Relaxed structures: P63mc InN(10-10) on F-43m BAs(111)A

2 cells of InN(10-10) on 4 of BAs(111)A, with [1-213] along [10-1]; the film is strained by +2.3% and −4.5% in the plane and +1.3% along its normal. The learned potential PET-MAD placed the film on the substrate, for up to three pairs of terminations. DFT then relaxed up to 6 Å on each side of the interface, with the rest of the substrate held and the rest of the film rigid, and the same atoms of each slab alone.

The interface (32 As, 32 B, 32 In and 32 N atoms), relaxed in r2SCAN+rVV10:
128
Lattice="6.7606 0 0 3.3803 5.8548 0 0 0 60.48" pbc="T T F"
B 6.76 1.955 7.605
As 3.384 3.907 8.074
As 1.657 1.001 8.359
As 5.11 0.999 8.354
As 6.763 3.866 8.361
B 3.383 2.045 8.956
B 4.994 4.836 8.956
B 8.534 4.835 8.955
B 6.766 1.957 9.358
As 3.384 1.963 11.087
As 5.066 4.878 11.088
As 8.46 4.877 11.087
As 6.762 1.953 11.297
B 3.382 0.001 11.789
B 1.716 2.942 11.835
B 5.048 2.944 11.835
B 3.382 5.826 11.835
As 0 0 13.892
As 3.38 0 13.892
As 1.69 2.927 13.892
As 5.07 2.927 13.892
B 1.69 0.976 14.582
B 5.07 0.976 14.582
B 3.38 3.903 14.582
B 6.761 3.903 14.582
As 1.69 0.976 16.652
As 5.07 0.976 16.652
As 3.38 3.903 16.652
As 6.761 3.903 16.652
B 3.38 1.952 17.342
B 6.761 1.952 17.342
B 5.07 4.879 17.342
B 8.451 4.879 17.342
As 3.38 1.952 19.412
As 6.761 1.952 19.412
As 5.07 4.879 19.412
As 8.451 4.879 19.412
B 0 0 20.102
B 3.38 0 20.102
B 1.69 2.927 20.102
B 5.07 2.927 20.102
As 0 0 22.172
As 3.38 0 22.172
As 1.69 2.927 22.172
As 5.07 2.927 22.172
B 1.69 0.976 22.862
B 5.07 0.976 22.862
B 3.38 3.903 22.862
B 6.761 3.903 22.862
As 1.691 0.976 24.922
As 5.077 0.984 24.935
As 3.389 3.907 24.936
As 6.769 3.909 24.927
B 3.367 1.946 25.594
B 6.778 1.96 25.641
B 5.085 4.889 25.643
B 8.453 4.883 25.631
As 3.385 1.958 27.632
As 6.816 1.999 27.715
As 5.153 4.894 27.718
As 8.462 4.891 27.672
B 5.042 2.906 28.306
B 3.441 0.059 28.57
B 1.763 2.961 28.565
N 3.619 0.162 30.046
N 1.936 3.075 30.042
In 5.483 1.384 30.22
In 3.911 4.103 30.215
N 0.213 0.153 31.158
In 2.098 1.228 31.175
In 7.237 4.195 31.217
N 5.385 3.146 31.466
N 2.77 1.622 33.187
N 7.903 4.584 33.215
In 9.772 5.667 33.256
In 4.654 2.715 33.389
In 8.063 2.734 34.336
In 6.38 5.649 34.336
N 6.202 1.626 34.368
N 4.487 4.599 34.37
N 3.643 0.175 36.359
In 5.524 1.263 36.372
N 1.953 3.103 36.359
In 3.834 4.191 36.372
In 2.145 1.263 37.447
In 7.215 4.191 37.447
N 0.263 0.176 37.459
N 5.333 3.103 37.459
N 2.798 1.639 39.465
In 4.679 2.727 39.478
N 7.868 4.567 39.465
In 9.75 5.654 39.478
N 6.178 1.639 40.564
In 8.06 2.727 40.552
N 4.488 4.567 40.564
In 6.37 5.655 40.552
N 3.643 0.175 42.571
In 5.524 1.263 42.584
N 1.953 3.103 42.571
In 3.834 4.191 42.584
N 0.263 0.176 43.67
In 2.145 1.263 43.658
N 5.333 3.103 43.67
In 7.215 4.191 43.658
N 2.798 1.639 45.676
In 4.679 2.727 45.69
N 7.868 4.567 45.676
In 9.75 5.654 45.69
N 6.178 1.639 46.776
In 8.06 2.727 46.764
N 4.488 4.567 46.776
In 6.37 5.655 46.764
N 3.657 0.183 48.779
In 5.54 1.271 48.808
N 1.966 3.111 48.779
In 3.85 4.198 48.808
In 2.126 1.251 49.804
In 7.196 4.179 49.804
N 0.257 0.172 49.897
N 5.328 3.099 49.897
N 2.809 1.646 51.884
N 7.88 4.574 51.884
In 4.678 2.725 51.99
In 9.749 5.653 51.99
In 7.873 2.617 52.659
In 6.182 5.545 52.659
N 6.144 1.621 53.001
N 4.454 4.549 53.001

The strained slab of P63mc InN(10-10) alone (32 In and 32 N atoms), relaxed in r2SCAN+rVV10:
64
Lattice="6.7606 0 0 3.3803 5.8548 0 0 0 36" pbc="T T F"
N 3.661 0.188 6.565
N 1.971 3.116 6.565
In 5.397 1.191 6.886
In 3.707 4.118 6.886
In 2.196 1.294 7.578
In 7.266 4.221 7.578
N 0.33 0.216 7.688
N 5.4 3.144 7.688
N 2.846 1.671 9.675
N 7.916 4.598 9.675
In 4.714 2.749 9.753
In 9.784 5.677 9.753
N 6.242 1.68 10.79
In 8.125 2.767 10.757
N 4.552 4.608 10.79
In 6.435 5.695 10.757
N 3.695 0.212 12.791
In 5.577 1.3 12.804
N 2.005 3.139 12.791
In 3.887 4.227 12.804
N 0.315 0.212 13.89
In 2.197 1.3 13.878
N 5.386 3.14 13.89
In 7.268 4.228 13.878
N 2.85 1.676 15.896
In 4.732 2.763 15.91
N 7.921 4.603 15.896
In 9.802 5.691 15.91
N 6.231 1.676 16.996
In 8.113 2.764 16.984
N 4.54 4.603 16.996
In 6.423 5.691 16.984
N 3.695 0.212 19.003
In 5.577 1.3 19.016
N 2.005 3.139 19.003
In 3.887 4.227 19.016
N 0.315 0.212 20.102
In 2.197 1.3 20.09
N 5.386 3.14 20.102
In 7.268 4.228 20.09
N 2.85 1.676 22.108
In 4.732 2.763 22.122
N 7.921 4.603 22.108
In 9.802 5.691 22.122
N 6.231 1.676 23.208
In 8.113 2.764 23.196
N 4.54 4.603 23.208
In 6.423 5.691 23.196
N 3.709 0.22 25.211
In 5.593 1.307 25.24
N 2.019 3.147 25.211
In 3.903 4.235 25.24
In 2.178 1.288 26.236
In 7.249 4.215 26.236
N 0.31 0.209 26.329
N 5.38 3.136 26.329
N 2.862 1.683 28.315
N 7.932 4.61 28.315
In 4.731 2.762 28.422
In 9.801 5.689 28.422
In 7.925 2.654 29.091
In 6.235 5.581 29.091
N 6.197 1.658 29.433
N 4.507 4.585 29.433

The interface (32 As, 32 B, 32 In and 32 N atoms), relaxed in r2SCAN+rVV10:
128
Lattice="6.7606 0 0 3.3803 5.8548 0 0 0 60.48" pbc="T T F"
As 1.729 0.989 7.318
As 5.045 1.001 7.318
As 3.383 3.866 7.319
B 3.382 1.95 8.308
B 6.767 1.071 8.489
B 4.311 5.318 8.492
B 9.213 5.317 8.49
As 6.762 1.909 10.378
As 3.379 1.951 10.351
As 5.034 4.903 10.378
As 8.489 4.901 10.378
B 3.38 0.003 11.035
B 1.695 2.923 11.037
B 5.065 2.924 11.036
B 0 0 11.19
As 0 0 13.151
As 3.38 0 13.151
As 1.69 2.927 13.151
As 5.07 2.927 13.151
B 1.69 0.976 13.841
B 5.07 0.976 13.841
B 3.38 3.903 13.841
B 6.761 3.903 13.841
As 1.69 0.976 15.911
As 5.07 0.976 15.911
As 3.38 3.903 15.911
As 6.761 3.903 15.911
B 3.38 1.952 16.601
B 6.761 1.952 16.601
B 5.07 4.879 16.601
B 8.451 4.879 16.601
As 3.38 1.952 18.671
As 6.761 1.952 18.671
As 5.07 4.879 18.671
As 8.451 4.879 18.671
B 0 0 19.361
B 3.38 0 19.361
B 1.69 2.927 19.361
B 5.07 2.927 19.361
As 0 0 21.431
As 3.38 0 21.431
As 1.69 2.927 21.431
As 5.07 2.927 21.431
B 1.69 0.976 22.121
B 5.07 0.976 22.121
B 3.38 3.903 22.121
B 6.761 3.903 22.121
As 1.699 0.971 24.237
As 5.083 1.015 24.182
As 3.39 3.898 24.181
As 6.734 3.874 24.182
B 8.428 4.893 24.677
B 3.39 1.958 24.919
B 5.07 4.868 24.919
B 6.784 1.938 24.98
As 8.367 4.928 26.65
As 6.782 1.94 27.15
As 3.413 2.003 27.057
As 5.043 4.826 27.057
B 3.373 0.005 27.48
B 8.495 3.087 27.609
B 10.025 5.737 27.609
B 5.112 2.903 27.819
As 9.054 4.531 29.112
In 5.14 2.888 30.174
In 3.369 0.006 30.33
N 1.542 1.062 30.37
N 3.197 4.01 30.576
N 4.902 1.119 31.411
N 6.553 3.979 31.411
In 0.068 0.098 31.528
In 1.64 2.821 31.528
In 4.232 1.472 33.446
In 5.912 4.382 33.446
N 2.353 2.546 33.522
N 4.043 5.473 33.522
N 7.406 5.483 34.546
In 7.604 1.465 34.585
N 5.726 2.549 34.56
In 9.283 4.399 34.57
N 1.506 1.084 36.574
In 5.077 2.924 36.587
N 3.196 4.011 36.574
In 6.767 5.851 36.587
N 4.886 1.084 37.674
In 1.698 2.923 37.662
N 6.576 4.011 37.674
In 3.388 5.851 37.662
In 4.232 1.46 39.693
N 2.351 2.547 39.68
In 5.922 4.387 39.693
N 4.041 5.475 39.68
In 0.853 1.46 40.768
N 5.731 2.547 40.78
In 2.543 4.387 40.768
N 7.421 5.475 40.78
N 1.506 1.084 42.786
In 5.077 2.924 42.799
N 3.196 4.011 42.786
In 6.767 5.851 42.799
N 4.886 1.084 43.885
In 1.698 2.923 43.873
N 6.576 4.011 43.885
In 3.388 5.851 43.873
In 4.232 1.46 45.905
N 2.351 2.547 45.892
In 5.922 4.387 45.905
N 4.041 5.475 45.892
In 0.853 1.46 46.979
N 5.731 2.547 46.991
In 2.543 4.387 46.979
N 7.421 5.475 46.991
N 1.519 1.076 48.995
In 5.093 2.916 49.023
N 3.209 4.003 48.995
In 6.784 5.844 49.023
In 6.749 0.008 50.019
In 8.439 2.936 50.019
N 4.881 1.087 50.112
N 6.571 4.015 50.112
N 2.362 2.54 52.099
N 4.053 5.468 52.099
In 4.231 1.461 52.205
In 5.921 4.389 52.205
In 7.425 1.57 52.874
In 9.116 4.497 52.874
N 5.697 2.565 53.216
N 7.387 5.493 53.216
